Relaxed structures from a DFT study of Pt on Si's site next to a vacancy of Si in Si (Fd-3m)

They can include metastable forms and reference structures, such as a clean host or a free molecule. Learned potentials proposed many of the starting structures, and made any amorphous part.

A periodic cell (PtSi254, charge -2), relaxed in HSE06:
255
Lattice="-10.8781 10.8781 10.8781 10.8781 -10.8781 10.8781 10.8781 10.8781 -10.8781" pbc="T T T"
Si 9.517 9.519 -9.519
Si 10.878 8.159 -8.158
Si 9.513 6.8 -6.795
Si 10.873 5.438 -5.435
Si 8.148 8.157 -5.432
Si 10.876 10.873 -5.434
Si 8.153 13.595 -5.438
Si 4.071 4.1 -4.067
Si 9.51 4.081 -4.069
Si 14.958 4.083 -4.079
Si 6.777 6.806 -4.067
Si 12.237 6.798 -4.076
Si 9.516 9.502 -4.063
Si 6.786 12.231 -4.084
Si 5.445 2.732 -2.699
Si 10.87 2.716 -2.707
Si 16.315 2.72 -2.716
Si 8.145 5.432 -2.699
Si 13.591 5.436 -2.713
Si 10.87 8.127 -2.689
Si 5.391 8.183 -2.744
Si 8.148 10.871 -2.718
Si 5.425 13.594 -2.723
Si 2.72 16.314 -2.719
Si 3.988 12.227 -1.451
Si 14.951 1.362 -1.352
Si 1.372 4.1 -1.367
Si 4.075 6.803 -1.364
Si 6.777 9.506 -1.367
Si 12.237 9.514 -1.359
Si 9.513 12.234 -1.361
Si 6.791 14.952 -1.363
Si 4.078 17.676 -1.361
Si 4.133 1.356 -1.306
Si 9.525 1.353 -1.331
Si 6.823 4.055 -1.313
Si 12.234 4.076 -1.347
Si 9.522 6.744 -1.306
Si 5.384 10.882 -0.055
Si 0.004 0.004 0.001
Si 10.884 -0.007 0.032
Si 16.308 -0.002 0.006
Si 2.74 2.732 0.007
Si 13.583 2.715 0.014
Si 5.442 5.435 0.003
Si 16.316 5.438 0
Si 8.145 8.138 0.007
Si 2.694 8.183 -0.047
Si 13.591 8.152 0.003
Si 10.873 10.873 0.001
Si 2.715 13.594 -0.013
Si 8.154 13.597 -0.001
Si 5.529 0.011 0.09
Si 8.187 2.69 0.076
Si 10.867 5.348 0.09
Si 1.372 6.806 1.339
Si 4.072 9.506 1.339
Si 1.355 12.231 1.347
Si 6.767 12.231 1.328
Si 4.092 -1.356 1.363
Si 9.506 -1.353 1.396
Si 14.942 -1.355 1.373
Si 1.369 1.367 1.358
Si 12.23 1.372 1.396
Si 17.673 1.363 1.361
Si 4.126 4.055 1.384
Si 14.953 4.08 1.359
Si 6.823 6.752 1.384
Si 12.234 6.786 1.363
Si 9.51 9.508 1.358
Si 4.076 14.952 1.352
Si 1.36 17.676 1.356
Si 6.969 1.286 1.531
Si 9.591 3.908 1.531
Si 5.452 -2.705 2.723
Si 10.889 -2.683 2.726
Si 16.303 -2.716 2.722
Si 2.731 0.007 2.723
Si 13.561 -0.012 2.726
Si 19.031 -0.001 2.722
Si 0.001 2.736 2.703
Si 5.515 2.69 2.748
Si 16.305 2.716 2.723
Si 2.74 5.432 2.707
Si 8.187 5.362 2.749
Si 13.583 5.425 2.723
Si 5.445 8.138 2.707
Si 10.87 8.146 2.723
Si 0.007 8.157 2.709
Si 2.721 10.871 2.709
Si 8.142 10.877 2.703
Si 0 13.595 2.715
Si 5.437 13.597 2.715
Si 2.722 16.318 2.718
Si 8.455 0.019 3.017
Si 10.858 2.422 3.017
Si 4.087 -4.073 4.077
Si 9.511 -4.047 4.072
Si 14.866 -3.989 4.09
Si 1.364 -1.357 4.078
Si 6.834 -1.353 4.067
Si 17.664 -1.356 4.086
Si 11.94 -1.062 4.098
Si -1.359 1.365 4.074
Si 4.107 1.353 4.086
Si 14.925 1.366 4.072
Si 12.23 4.043 4.067
Si 1.369 4.081 4.071
Si 17.673 4.078 4.076
Si 4.133 6.744 4.083
Si -1.357 6.8 4.074
Si 9.525 6.77 4.086
Si 14.951 6.791 4.077
Si -4.08 9.52 4.078
Si 1.375 9.502 4.078
Si 6.796 9.508 4.072
Si 12.234 9.514 4.078
Si -1.366 12.243 4.08
Si 4.077 12.234 4.074
Si 9.513 12.236 4.074
Si 1.358 14.958 4.078
Si 6.97 3.908 4.153
Pt 10.197 0.68 4.759
Si 5.444 -5.431 5.441
Si 10.87 -5.41 5.432
Si 16.262 -5.385 5.435
Si 2.722 -2.718 5.442
Si 13.426 -2.548 5.365
Si 5.47 -0.007 5.446
Si 16.288 0.007 5.432
Si 8.455 2.422 5.42
Si 2.731 2.716 5.432
Si 5.529 5.348 5.428
Si 0.004 5.438 5.435
Si 10.884 5.407 5.446
Si 16.308 5.433 5.441
Si 2.75 8.127 5.432
Si 8.162 8.146 5.432
Si -2.719 8.159 5.439
Si 13.596 8.156 5.442
Si -5.438 10.882 5.444
Si 0.005 10.873 5.437
Si 5.44 10.873 5.435
Si -2.736 13.614 5.44
Si 2.719 13.597 5.439
Si 8.164 -2.683 5.451
Si 13.561 2.713 5.451
Si 9.536 -1.062 6.501
Si 11.94 1.341 6.501
Si 9.525 -6.786 6.795
Si 6.812 -4.065 6.794
Si 12.208 -4.002 6.769
Si 4.09 -1.356 6.795
Si 14.88 -1.331 6.769
Si 1.364 1.361 6.796
Si 6.834 1.372 6.792
Si 9.506 4.043 6.792
Si -1.361 4.079 6.797
Si 4.092 4.076 6.795
Si 14.942 4.065 6.794
Si -4.084 6.798 6.799
Si 1.363 6.798 6.798
Si 6.802 6.786 6.795
Si 12.234 6.788 6.795
Si -6.799 9.519 6.803
Si -1.362 9.521 6.803
Si 4.079 9.514 6.798
Si 9.517 9.514 6.796
Si -4.082 12.246 6.809
Si 1.356 12.239 6.803
Si 6.798 12.239 6.797
Si 10.803 -2.548 7.987
Si 13.425 0.074 7.987
Si 13.572 -5.392 8.134
Si 8.164 -0.012 8.123
Si 5.452 2.716 8.144
Si 10.889 2.713 8.123
Si 8.162 5.425 8.144
Si 10.885 -8.148 8.16
Si 8.161 -5.426 8.155
Si 5.442 -2.72 8.159
Si 2.722 -0.003 8.157
Si 0 2.718 8.158
Si -2.721 5.44 8.162
Si 2.726 5.436 8.153
Si -5.437 8.164 8.165
Si 0.003 8.16 8.161
Si 5.441 8.152 8.153
Si 10.881 8.156 8.157
Si -8.128 10.885 8.189
Si -2.716 10.885 8.171
Si 2.717 10.875 8.161
Si 8.159 10.878 8.158
Si 9.529 -3.989 9.427
Si 12.208 -1.331 9.441
Si 9.522 -9.514 9.517
Si 6.804 -6.792 9.515
Si 4.079 -4.079 9.517
Si 6.812 -1.356 9.504
Si 4.087 1.362 9.512
Si 9.511 1.367 9.486
Si 1.36 4.083 9.519
Si 6.797 4.08 9.515
Si 12.233 4.065 9.504
Si -1.362 6.805 9.526
Si 4.078 6.8 9.519
Si 9.516 6.791 9.512
Si -9.515 9.519 9.519
Si -4.076 9.522 9.531
Si 1.355 9.522 9.529
Si 6.795 9.518 9.519
Si 10.873 -5.385 10.824
Si 10.87 0.007 10.849
Si 8.158 -8.154 10.877
Si 8.161 -2.716 10.865
Si 5.444 -0.002 10.87
Si 2.722 2.72 10.877
Si 8.161 2.716 10.867
Si -5.439 5.44 10.879
Si 0.001 5.447 10.884
Si 5.439 5.438 10.877
Si 10.879 5.433 10.87
Si -8.153 8.164 10.881
Si -2.716 8.173 10.892
Si 2.72 8.158 10.881
Si 8.157 8.155 10.877
Si 9.525 -6.768 12.206
Si 6.804 -4.076 12.231
Si 4.08 -1.36 12.234
Si 9.525 -1.356 12.225
Si 1.358 1.36 12.238
Si 6.799 1.363 12.235
Si -1.364 4.082 12.239
Si 4.076 4.086 12.243
Si 9.514 4.078 12.235
Si -4.081 6.802 12.237
Si 6.791 6.802 12.243
Si 1.355 6.813 12.252
Si 8.158 -5.438 13.593
Si 5.437 -2.723 13.597
Si 2.719 -0.001 13.599
Si 8.161 -0.001 13.593
Si 0 2.724 13.6
Si 5.437 2.724 13.598
Si 8.154 5.44 13.598
Si -2.717 5.45 13.601
Si 2.715 5.452 13.601
Si 4.077 1.365 14.961
Si -4.079 4.082 14.954
Si 1.355 4.092 14.964
Si 6.767 4.111 14.964
Si 0.004 0.001 16.322
Si -2.717 2.724 16.318
Si 2.721 2.73 16.324
Si 1.375 1.361 17.693

A periodic cell (PtSi254, charge -2), relaxed in DD-r2SCAN (8.5% exact exchange):
255
Lattice="-10.8755 10.8755 10.8755 10.8755 -10.8755 10.8755 10.8755 10.8755 -10.8755" pbc="T T T"
Si 9.515 9.518 -9.516
Si 10.876 8.157 -8.155
Si 8.152 10.875 -8.154
Si 9.511 6.799 -6.793
Si 10.871 5.436 -5.433
Si 8.146 8.155 -5.43
Si 10.874 10.871 -5.432
Si 8.152 13.592 -5.436
Si 4.071 4.099 -4.065
Si 9.508 4.08 -4.068
Si 14.954 4.082 -4.077
Si 6.776 6.804 -4.065
Si 12.234 6.796 -4.074
Si 9.514 9.501 -4.062
Si 6.784 12.228 -4.082
Si 5.444 2.732 -2.698
Si 10.868 2.715 -2.706
Si 16.312 2.72 -2.715
Si 8.144 5.431 -2.698
Si 13.589 5.435 -2.712
Si 10.868 8.126 -2.688
Si 5.391 8.181 -2.743
Si 8.146 10.868 -2.717
Si 5.424 13.592 -2.722
Si 2.719 16.31 -2.718
Si 14.948 1.362 -1.352
Si 1.372 4.099 -1.366
Si 4.074 6.801 -1.363
Si 6.776 9.504 -1.366
Si 12.234 9.512 -1.358
Si 3.989 12.225 -1.448
Si 9.511 12.231 -1.361
Si 6.79 14.949 -1.362
Si 4.131 1.356 -1.306
Si 9.522 1.353 -1.331
Si 6.821 4.054 -1.313
Si 12.231 4.075 -1.346
Si 9.519 6.744 -1.306
Si 5.384 10.88 -0.053
Si 0.004 0.004 0.002
Si 10.882 -0.007 0.031
Si 16.305 -0.002 0.006
Si 2.739 2.732 0.007
Si 13.58 2.715 0.014
Si 5.441 5.434 0.004
Si 8.144 8.136 0.007
Si 2.694 8.181 -0.046
Si 13.589 8.15 0.003
Si 10.871 10.871 0.002
Si 2.715 13.592 -0.013
Si 8.152 13.594 -0.001
Si 5.526 0.011 0.089
Si 8.185 2.69 0.076
Si 10.865 5.349 0.089
Si 1.372 6.804 1.339
Si 4.071 9.504 1.339
Si 1.355 12.228 1.347
Si 6.766 12.228 1.329
Si 4.091 -1.356 1.363
Si 9.504 -1.354 1.394
Si 14.94 -1.355 1.373
Si 1.369 1.367 1.358
Si 12.229 1.371 1.394
Si 17.67 1.363 1.361
Si 4.124 4.054 1.384
Si 14.95 4.08 1.359
Si 6.821 6.751 1.384
Si 12.231 6.785 1.363
Si 9.508 9.506 1.358
Si 4.075 14.949 1.353
Si 1.36 17.672 1.357
Si 6.966 1.286 1.529
Si 9.589 3.91 1.529
Si 5.451 -2.705 2.723
Si 10.887 -2.684 2.724
Si 16.3 -2.715 2.722
Si 2.731 0.007 2.723
Si 13.56 -0.011 2.724
Si 0.001 2.735 2.703
Si 5.513 2.69 2.748
Si 16.302 2.716 2.723
Si 2.739 5.431 2.707
Si 8.185 5.362 2.748
Si 13.58 5.424 2.723
Si 5.444 8.136 2.707
Si 10.868 8.145 2.723
Si 0.007 8.155 2.709
Si -2.717 10.875 2.715
Si 2.72 10.868 2.709
Si 8.14 10.874 2.703
Si 0 13.592 2.715
Si 5.436 13.594 2.715
Si 2.722 16.314 2.719
Si 8.451 0.016 3.014
Si 10.859 2.425 3.014
Si 4.085 -4.073 4.077
Si 9.509 -4.047 4.072
Si 14.864 -3.989 4.089
Si 1.364 -1.356 4.078
Si 6.831 -1.354 4.067
Si 17.66 -1.355 4.086
Si 11.94 -1.065 4.095
Si -1.358 1.365 4.074
Si 4.106 1.353 4.086
Si 14.923 1.367 4.072
Si 12.229 4.044 4.067
Si 1.369 4.08 4.071
Si 17.67 4.077 4.075
Si 4.131 6.744 4.082
Si -1.356 6.799 4.074
Si 9.522 6.769 4.086
Si 14.948 6.79 4.077
Si -4.079 9.518 4.078
Si 1.375 9.5 4.077
Si 6.795 9.506 4.071
Si 12.232 9.512 4.078
Si -1.365 12.24 4.08
Si 4.076 12.231 4.074
Si 9.511 12.234 4.074
Si 1.358 14.954 4.078
Si 6.966 3.909 4.152
Pt 10.195 0.68 4.758
Si 5.443 -5.43 5.44
Si 10.868 -5.41 5.431
Si 16.26 -5.384 5.434
Si 2.721 -2.717 5.442
Si 8.161 -2.684 5.45
Si 13.425 -2.55 5.365
Si 5.468 -0.007 5.445
Si 16.285 0.007 5.431
Si 8.451 2.425 5.422
Si 2.731 2.715 5.431
Si 13.56 2.714 5.45
Si 5.526 5.349 5.428
Si 0.004 5.436 5.434
Si 10.882 5.407 5.445
Si 16.305 5.433 5.44
Si 2.749 8.126 5.431
Si 8.16 8.145 5.431
Si -2.718 8.157 5.439
Si 13.593 8.154 5.442
Si -5.437 10.88 5.443
Si 0.005 10.871 5.437
Si 5.439 10.871 5.434
Si -2.735 13.61 5.44
Si 2.718 13.593 5.439
Si 9.532 -1.065 6.503
Si 11.94 1.344 6.503
Si 9.523 -6.785 6.794
Si 6.81 -4.065 6.793
Si 12.205 -4.002 6.768
Si 4.088 -1.356 6.794
Si 14.877 -1.33 6.768
Si 1.364 1.361 6.795
Si 6.831 1.371 6.792
Si 9.504 4.044 6.792
Si -1.36 4.079 6.796
Si 4.091 4.075 6.794
Si 14.94 4.065 6.793
Si -4.082 6.796 6.798
Si 1.363 6.796 6.797
Si 6.8 6.785 6.794
Si 12.231 6.787 6.794
Si -6.797 9.517 6.802
Si -1.361 9.519 6.802
Si 4.079 9.512 6.797
Si 9.515 9.512 6.795
Si -4.081 12.243 6.808
Si 1.356 12.236 6.802
Si 6.797 12.236 6.796
Si 10.802 -2.55 7.988
Si 13.425 0.074 7.988
Si 13.569 -5.391 8.133
Si 8.161 -0.011 8.123
Si 5.451 2.715 8.144
Si 10.887 2.714 8.123
Si 8.16 5.424 8.144
Si 10.882 -8.146 8.159
Si 8.159 -5.425 8.153
Si 5.44 -2.72 8.158
Si 2.721 -0.003 8.156
Si 0 2.718 8.157
Si -2.72 5.439 8.16
Si 2.725 5.435 8.152
Si -5.435 8.162 8.164
Si 0.003 8.158 8.16
Si 5.44 8.15 8.152
Si 10.878 8.154 8.156
Si -8.127 10.883 8.187
Si -2.715 10.883 8.169
Si 2.717 10.872 8.16
Si 8.157 10.875 8.157
Si 9.526 -3.989 9.428
Si 12.205 -1.33 9.44
Si 9.52 -9.511 9.515
Si 6.802 -6.79 9.514
Si 4.079 -4.077 9.516
Si 6.81 -1.355 9.503
Si 4.085 1.362 9.511
Si 9.509 1.367 9.486
Si 1.36 4.082 9.517
Si 6.796 4.08 9.513
Si 12.23 4.065 9.503
Si -6.798 6.797 9.516
Si -1.362 6.803 9.524
Si 4.077 6.798 9.517
Si 9.514 6.79 9.511
Si -9.512 9.517 9.517
Si -4.075 9.519 9.529
Si 1.356 9.52 9.527
Si 6.793 9.516 9.517
Si 10.871 -5.384 10.823
Si 10.868 0.007 10.848
Si 8.157 -8.152 10.875
Si 5.437 -5.438 10.877
Si 8.159 -2.715 10.863
Si 5.443 -0.002 10.868
Si 2.722 2.72 10.875
Si 8.16 2.716 10.865
Si -5.437 5.439 10.877
Si 0.001 5.445 10.881
Si 5.438 5.437 10.875
Si 10.877 5.433 10.868
Si -8.15 8.162 10.879
Si -2.715 8.17 10.889
Si 2.719 8.156 10.879
Si 8.155 8.154 10.875
Si 9.522 -6.766 12.205
Si 6.802 -4.075 12.228
Si 4.079 -1.36 12.232
Si 9.523 -1.355 12.223
Si 1.358 1.36 12.235
Si 6.798 1.363 12.233
Si -1.363 4.081 12.236
Si 4.075 4.085 12.241
Si 9.512 4.077 12.233
Si -4.08 6.801 12.234
Si 1.355 6.811 12.249
Si 6.79 6.8 12.241
Si 8.157 -5.436 13.591
Si 5.436 -2.722 13.594
Si 2.718 0 13.596
Si 0 2.724 13.597
Si 5.436 2.723 13.595
Si -2.716 5.449 13.598
Si 8.152 5.439 13.595
Si 2.715 5.451 13.598
Si 4.076 1.364 14.958
Si -4.078 4.081 14.951
Si 1.355 4.091 14.961
Si 6.766 4.109 14.961
Si 0.005 0.002 16.319
Si -2.717 2.724 16.314
Si 2.72 2.729 16.321
Si 1.375 1.361 17.689

A periodic cell (PtSi254, charge -2), relaxed in r2SCAN:
255
Lattice="-10.8885 10.8885 10.8885 10.8885 -10.8885 10.8885 10.8885 10.8885 -10.8885" pbc="T T T"
Si 9.526 9.529 -9.527
Si 10.889 8.167 -8.165
Si 8.161 10.888 -8.163
Si 9.522 6.807 -6.801
Si 10.884 5.443 -5.439
Si 8.156 8.165 -5.436
Si 10.887 10.884 -5.439
Si 8.161 13.608 -5.443
Si 4.076 4.104 -4.07
Si 9.52 4.085 -4.073
Si 14.972 4.087 -4.082
Si 6.784 6.812 -4.07
Si 12.249 6.805 -4.079
Si 9.525 9.512 -4.067
Si 6.793 12.243 -4.087
Si 5.451 2.735 -2.701
Si 10.881 2.719 -2.709
Si 16.331 2.723 -2.719
Si 8.153 5.438 -2.701
Si 13.605 5.442 -2.715
Si 10.881 8.137 -2.692
Si 5.398 8.191 -2.746
Si 8.156 10.881 -2.72
Si 5.431 13.608 -2.725
Si 2.723 16.33 -2.721
Si 14.966 1.363 -1.353
Si 1.373 4.104 -1.368
Si 4.079 6.809 -1.364
Si 6.784 9.515 -1.368
Si 12.249 9.524 -1.36
Si 3.995 12.239 -1.449
Si 9.522 12.246 -1.362
Si 6.798 14.967 -1.364
Si 4.135 1.358 -1.308
Si 9.534 1.355 -1.333
Si 6.829 4.059 -1.315
Si 12.246 4.08 -1.348
Si 9.531 6.753 -1.308
Si 5.391 10.892 -0.052
Si 0.004 0.004 0.002
Si 10.895 -0.007 0.031
Si 16.325 -0.002 0.006
Si 2.742 2.735 0.007
Si 13.597 2.718 0.014
Si 5.447 5.441 0.004
Si 8.154 8.146 0.007
Si 2.697 8.191 -0.046
Si 13.605 8.16 0.003
Si 10.884 10.884 0.002
Si 2.718 13.608 -0.012
Si 8.162 13.61 -0.001
Si 5.532 0.011 0.088
Si 8.195 2.694 0.076
Si 10.878 5.356 0.088
Si 1.373 6.812 1.341
Si 4.076 9.515 1.341
Si 1.357 12.243 1.349
Si 6.775 12.243 1.331
Si 4.096 -1.358 1.365
Si 9.515 -1.355 1.396
Si 14.958 -1.357 1.375
Si 1.371 1.369 1.36
Si 12.244 1.373 1.396
Si 17.691 1.365 1.363
Si 4.129 4.059 1.386
Si 14.968 4.084 1.361
Si 6.829 6.759 1.386
Si 12.246 6.793 1.365
Si 9.52 9.518 1.36
Si 4.08 14.967 1.355
Si 1.361 17.693 1.358
Si 6.973 1.288 1.529
Si 9.6 3.916 1.529
Si 5.457 -2.708 2.727
Si 10.9 -2.688 2.728
Si 16.319 -2.718 2.726
Si 2.734 0.007 2.726
Si 13.576 -0.011 2.728
Si 0.001 2.738 2.707
Si 16.322 2.719 2.726
Si 2.742 5.438 2.71
Si 13.597 5.431 2.727
Si 5.451 8.146 2.71
Si 0.007 8.165 2.713
Si 10.881 8.154 2.726
Si -2.72 10.888 2.718
Si 2.723 10.881 2.713
Si 8.15 10.887 2.707
Si 0 13.608 2.718
Si 5.443 13.61 2.719
Si 2.725 16.334 2.722
Si 5.519 2.693 2.751
Si 8.195 5.369 2.751
Si 8.459 0.017 3.015
Si 10.871 2.43 3.015
Si 4.09 -4.078 4.082
Si 9.52 -4.053 4.077
Si 14.883 -3.995 4.094
Si 1.365 -1.358 4.083
Si 6.839 -1.355 4.072
Si 17.681 -1.357 4.091
Si 11.956 -1.068 4.101
Si -1.36 1.366 4.079
Si 4.11 1.355 4.09
Si 14.941 1.368 4.077
Si 12.244 4.049 4.072
Si 1.371 4.085 4.076
Si 17.691 4.082 4.08
Si -1.358 6.807 4.079
Si 4.135 6.753 4.087
Si 9.534 6.778 4.09
Si 14.966 6.798 4.082
Si -4.084 9.529 4.083
Si 1.376 9.512 4.082
Si 6.803 9.518 4.076
Si 12.246 9.523 4.083
Si 4.081 12.246 4.079
Si 9.522 12.249 4.079
Si -1.367 12.255 4.085
Si 1.359 14.972 4.083
Si 6.973 3.916 4.157
Pt 10.207 0.681 4.764
Si 5.449 -5.437 5.446
Si 10.881 -5.416 5.438
Si 16.28 -5.391 5.441
Si 2.724 -2.721 5.448
Si 13.442 -2.554 5.371
Si 16.304 0.007 5.438
Si 8.459 2.43 5.428
Si 2.734 2.718 5.438
Si 0.004 5.443 5.441
Si 5.532 5.356 5.434
Si 16.325 5.439 5.447
Si 2.752 8.136 5.438
Si -2.721 8.167 5.445
Si 8.17 8.154 5.438
Si 13.609 8.164 5.448
Si -5.443 10.893 5.449
Si 0.005 10.884 5.443
Si 5.445 10.884 5.441
Si -2.738 13.626 5.446
Si 2.722 13.61 5.445
Si 8.171 -2.688 5.456
Si 5.474 -0.007 5.451
Si 13.576 2.717 5.456
Si 10.895 5.414 5.451
Si 9.544 -1.068 6.513
Si 11.956 1.344 6.513
Si 9.534 -6.793 6.802
Si 6.818 -4.069 6.801
Si 12.22 -4.007 6.777
Si 4.093 -1.357 6.802
Si 14.896 -1.332 6.777
Si 1.365 1.362 6.803
Si 6.839 1.373 6.8
Si 9.515 4.049 6.8
Si -1.362 4.083 6.804
Si 4.096 4.08 6.803
Si 14.958 4.07 6.801
Si -4.087 6.805 6.806
Si 1.365 6.805 6.805
Si 6.808 6.793 6.803
Si 12.246 6.795 6.802
Si -6.805 9.528 6.81
Si -1.362 9.53 6.81
Si 4.084 9.524 6.805
Si 9.526 9.523 6.803
Si -4.085 12.257 6.816
Si 1.358 12.251 6.81
Si 6.805 12.25 6.804
Si 10.815 -2.554 7.999
Si 13.442 0.074 7.999
Si 13.586 -5.398 8.142
Si 8.171 -0.011 8.133
Si 10.9 2.717 8.133
Si 10.895 -8.156 8.169
Si 8.169 -5.431 8.163
Si 5.447 -2.723 8.168
Si 2.724 -0.003 8.166
Si 0 2.721 8.167
Si 5.457 2.718 8.153
Si -2.723 5.445 8.17
Si 2.728 5.442 8.161
Si 8.17 5.431 8.153
Si -5.442 8.172 8.173
Si 0.003 8.168 8.169
Si 5.447 8.16 8.161
Si 10.891 8.164 8.166
Si -8.137 10.895 8.197
Si -2.719 10.896 8.179
Si 2.721 10.885 8.169
Si 8.167 10.888 8.167
Si 9.537 -3.995 9.44
Si 9.531 -9.523 9.526
Si 6.81 -6.798 9.525
Si 4.084 -4.082 9.527
Si 6.818 -1.357 9.514
Si 12.22 -1.332 9.452
Si 4.09 1.363 9.522
Si 9.52 1.368 9.497
Si 1.361 4.087 9.529
Si 6.804 4.084 9.525
Si 12.245 4.07 9.514
Si -6.807 6.805 9.527
Si -1.363 6.811 9.535
Si 4.082 6.806 9.529
Si 9.525 6.798 9.522
Si -9.524 9.528 9.529
Si -4.08 9.531 9.541
Si 1.357 9.531 9.538
Si 6.802 9.527 9.529
Si 10.884 -5.391 10.836
Si 8.166 -8.162 10.888
Si 5.443 -5.445 10.89
Si 8.169 -2.718 10.876
Si 5.449 -0.002 10.881
Si 10.881 0.007 10.861
Si 2.725 2.723 10.888
Si 8.169 2.719 10.878
Si -5.444 5.445 10.89
Si 5.445 5.444 10.888
Si 10.89 5.439 10.881
Si 0.001 5.452 10.894
Si -8.16 8.172 10.892
Si -2.718 8.18 10.902
Si 2.723 8.166 10.892
Si 8.165 8.163 10.888
Si 9.534 -6.775 12.22
Si 6.81 -4.08 12.243
Si 4.084 -1.361 12.247
Si 9.534 -1.357 12.238
Si 1.359 1.362 12.25
Si 6.806 1.365 12.247
Si 9.524 4.082 12.247
Si -4.084 6.809 12.249
Si -1.365 4.086 12.251
Si 4.08 4.09 12.255
Si 1.356 6.819 12.263
Si 6.798 6.808 12.255
Si 8.166 -5.443 13.607
Si 5.443 -2.725 13.61
Si 2.722 0 13.612
Si 0 2.727 13.614
Si 5.443 2.726 13.611
Si 8.162 5.446 13.611
Si -2.719 5.455 13.614
Si 2.718 5.457 13.614
Si 4.081 1.366 14.976
Si -4.082 4.086 14.969
Si 1.357 4.096 14.979
Si 6.775 4.114 14.979
Si 0.005 0.002 16.338
Si -2.72 2.727 16.334
Si 2.723 2.732 16.34
Si 1.376 1.363 17.71
